Relaxed surfaces of TbCaGaTe4 (Pnma)

Miller indices refer to the conventional cell with roughly a = 15.4 Å, b = 8.9 Å, c = 7.1 Å. A slab's termination, or an adsorbate's site, needn't be the most stable one. Unless it was free, the lattice is the bulk crystal's, which may come from another functional.

A (100) slab (4 Ca, 4 Ga, 4 Tb and 16 Te atoms), relaxed in r2SCAN+rVV10:
28
Lattice="7.1274 0 0 0 8.8754 0 0 0 31.1249" pbc="T T F"
Ca 7.056 6.657 8.246
Te 5.284 4.48 9.207
Te 5.284 8.833 9.207
Ga 4.443 6.657 10.427
Te 1.831 2.219 10.509
Te 1.807 6.657 10.532
Tb 0.016 0.083 11.721
Tb 0.016 4.354 11.721
Te 5.422 6.657 12.869
Ga 2.762 2.219 12.967
Te 5.382 2.219 13.074
Te 1.763 0.136 14.233
Te 1.763 4.302 14.233
Ca 3.513 6.657 15.374
Ca 7.077 2.219 15.751
Te 5.326 4.574 16.892
Te 5.326 8.739 16.892
Te 1.819 6.657 18.051
Ga 6.326 6.657 18.158
Te 1.858 2.219 18.256
Tb 3.58 4.521 19.404
Tb 3.58 8.792 19.404
Te 5.371 2.219 20.593
Te 5.395 6.657 20.616
Ga 0.879 2.219 20.698
Te 1.72 0.042 21.917
Te 1.72 4.395 21.917
Ca 3.492 2.219 22.879

A (101) slab (8 Ca, 8 Ga, 8 Tb and 32 Te atoms), relaxed in r2SCAN+rVV10:
56
Lattice="8.8754 0 0 0 16.9876 0 0 0 28.0373" pbc="T T F"
Te 4.48 15.46 8.055
Te 8.833 15.46 8.055
Ga 6.657 16.694 8.147
Te 6.657 7.896 8.603
Te 2.219 8.191 8.565
Ga 2.219 10.624 9.219
Ca 6.657 13.493 9.232
Ca 6.657 4.977 9.364
Te 6.657 1.848 9.597
Te 2.219 2.005 9.725
Te 0.064 11.509 10.239
Te 4.373 11.509 10.239
Tb 4.539 8.357 10.688
Tb 8.774 8.357 10.688
Tb 0.15 0.128 10.751
Tb 4.287 0.128 10.751
Te 4.539 5.416 11.495
Te 8.774 5.416 11.495
Te 6.657 15.223 11.775
Te 2.219 15.165 11.877
Ca 2.219 3.494 12.443
Ca 2.219 12.1 12.549
Te 2.219 8.922 12.785
Ga 6.657 6.187 12.906
Te 6.657 8.838 12.865
Te 0.128 1.45 13.523
Te 4.31 1.45 13.523
Ga 2.219 16.879 13.915
Ga 6.657 14.106 14.122
Te 4.565 12.548 14.515
Te 8.748 12.548 14.515
Ga 2.219 7.81 15.131
Te 2.219 5.159 15.172
Te 6.657 5.075 15.252
Ca 6.657 1.898 15.488
Ca 6.657 10.503 15.594
Te 6.657 15.819 16.16
Te 2.219 15.762 16.262
Te 0.101 8.582 16.542
Te 4.337 8.582 16.542
Tb 0.102 5.64 17.349
Tb 4.336 5.64 17.349
Tb 4.588 13.869 17.286
Tb 8.725 13.869 17.286
Te 4.502 2.488 17.798
Te 8.811 2.488 17.798
Te 6.657 11.992 18.313
Te 2.219 12.149 18.441
Ca 2.219 9.02 18.674
Ca 2.219 0.504 18.805
Ga 6.657 3.374 18.818
Te 2.219 6.102 19.434
Te 6.657 5.806 19.473
Ga 2.219 14.291 19.89
Te 0.042 15.525 19.982
Te 4.395 15.525 19.982

A (011) slab (8 Ca, 8 Ga, 8 Tb and 32 Te atoms), relaxed in r2SCAN+rVV10 with the first 20 atoms held:
56
Lattice="11.383 0 0 0 15.4201 0 0 0 26.4744" pbc="T T F"
Te 7.352 9.042 11.712
Te 1.66 14.089 11.712
Tb 4.463 0 11.766
Te 7.266 1.332 11.82
Te 1.574 6.379 11.82
Tb 10.154 7.71 11.766
Ca 0.538 3.693 13.11
Ca 6.229 4.017 13.11
Te 3.457 2.516 13.227
Te 9.149 5.195 13.227
Te 3.441 10.226 13.247
Te 9.133 12.905 13.247
Ga 5.719 9.012 13.746
Ga 0.027 14.118 13.746
Tb 7.923 0 14.545
Te 10.769 1.147 14.544
Te 5.078 6.563 14.544
Tb 2.231 7.71 14.545
Te 10.768 8.857 14.545
Te 5.076 14.273 14.545
Te 7.823 10.236 7.576
Te 2.131 12.895 7.576
Ga 9.785 9.01 8.54
Ga 4.093 14.12 8.54
Te 3.76 8.757 8.698
Te 9.452 14.373 8.698
Te 3.78 1.185 8.929
Te 9.471 6.525 8.929
Tb 6.627 7.808 9.139
Tb 0.935 15.322 9.139
Te 11.169 2.549 10.141
Te 5.478 5.161 10.141
Ga 9.247 0.92 10.272
Ga 3.555 6.79 10.272
Te 11.195 10.243 10.281
Te 5.503 12.887 10.281
Ca 2.787 11.298 10.354
Ca 8.479 11.832 10.354
Ga 4.32 1.27 15.433
Ga 10.011 6.44 15.433
Te 6.65 2.496 15.771
Te 0.959 5.214 15.771
Te 6.715 10.191 15.879
Te 1.024 12.939 15.879
Ca 3.884 11.564 15.963
Ca 9.575 11.566 15.963
Te 2.893 8.941 17.25
Te 8.584 14.189 17.25
Tb 11.239 0.185 17.3
Tb 5.548 7.525 17.3
Te 2.877 1.024 17.538
Te 8.568 6.686 17.538
Ca 2.022 3.859 18.337
Ca 7.714 3.852 18.337
Te 10.568 2.617 18.843
Te 4.876 5.093 18.843

A (111) slab (8 Ca, 8 Ga, 8 Tb and 32 Te atoms), relaxed in r2SCAN+rVV10 with the first 18 atoms held:
56
Lattice="11.383 0 0 4.4628 16.391 0 0 0 26.7277" pbc="T T F"
Te 10.769 2.021 11.194
Te 7.352 10.408 11.207
Te 5.468 14.52 11.192
Te 9.149 6.276 11.328
Ga 4.436 1.896 11.999
Te 6.713 2.869 12.879
Te 13.043 15.156 12.918
Te 5.078 7.117 13.03
Ga 5.719 9.691 13.11
Te 3.441 11.002 13.052
Tb 0 0 13.42
Tb 2.231 8.195 13.42
Ga 10.127 6.7 13.73
Te 12.405 5.389 13.788
Te 10.768 9.274 13.81
Te 2.803 1.235 13.922
Te 9.133 13.522 13.961
Ga 11.41 14.495 14.841
Te 1.67 0.863 7.593
Te 7.002 3.008 8.526
Tb 4.236 1.869 8.639
Te 13.71 15.421 8.656
Ga 0.148 0.013 9.498
Te 11.039 11.985 10.072
Te 12.938 7.914 10.484
Te 9.529 16.174 10.548
Tb 7.971 0.974 10.581
Te 3.397 3.895 10.62
Ca 13.874 13.107 10.746
Ca 6.332 5.039 10.783
Ca 11.879 5.018 10.786
Tb 10.259 9.269 10.886
Ca 8.39 13.251 10.968
Te 8.411 5.825 15.491
Te 6.565 10.21 15.642
Te 10.336 1.849 15.709
Te 5.278 14.329 15.722
Ca 7.287 2.788 15.939
Ca 9.643 11.103 15.942
Tb 8.152 15.65 15.892
Tb 5.714 7.334 15.99
Ca 3.643 11.601 15.989
Ca 1.678 3.369 16.144
Te 4.618 4.441 16.469
Te 2.903 8.57 16.534
Te 12.229 12.616 16.487
Te 10.874 16.345 16.676
Ga 0.364 0.135 16.959
Ga 12.243 7.595 17.697
Te 2.377 0.928 18.213
Tb 9.183 6.137 18.34
Te 10.24 9.003 18.313
Te 12.081 5.218 18.541
Ga 5.999 4.919 18.556
Te 7.929 3.402 19.077
Te 6.411 7.369 19.057
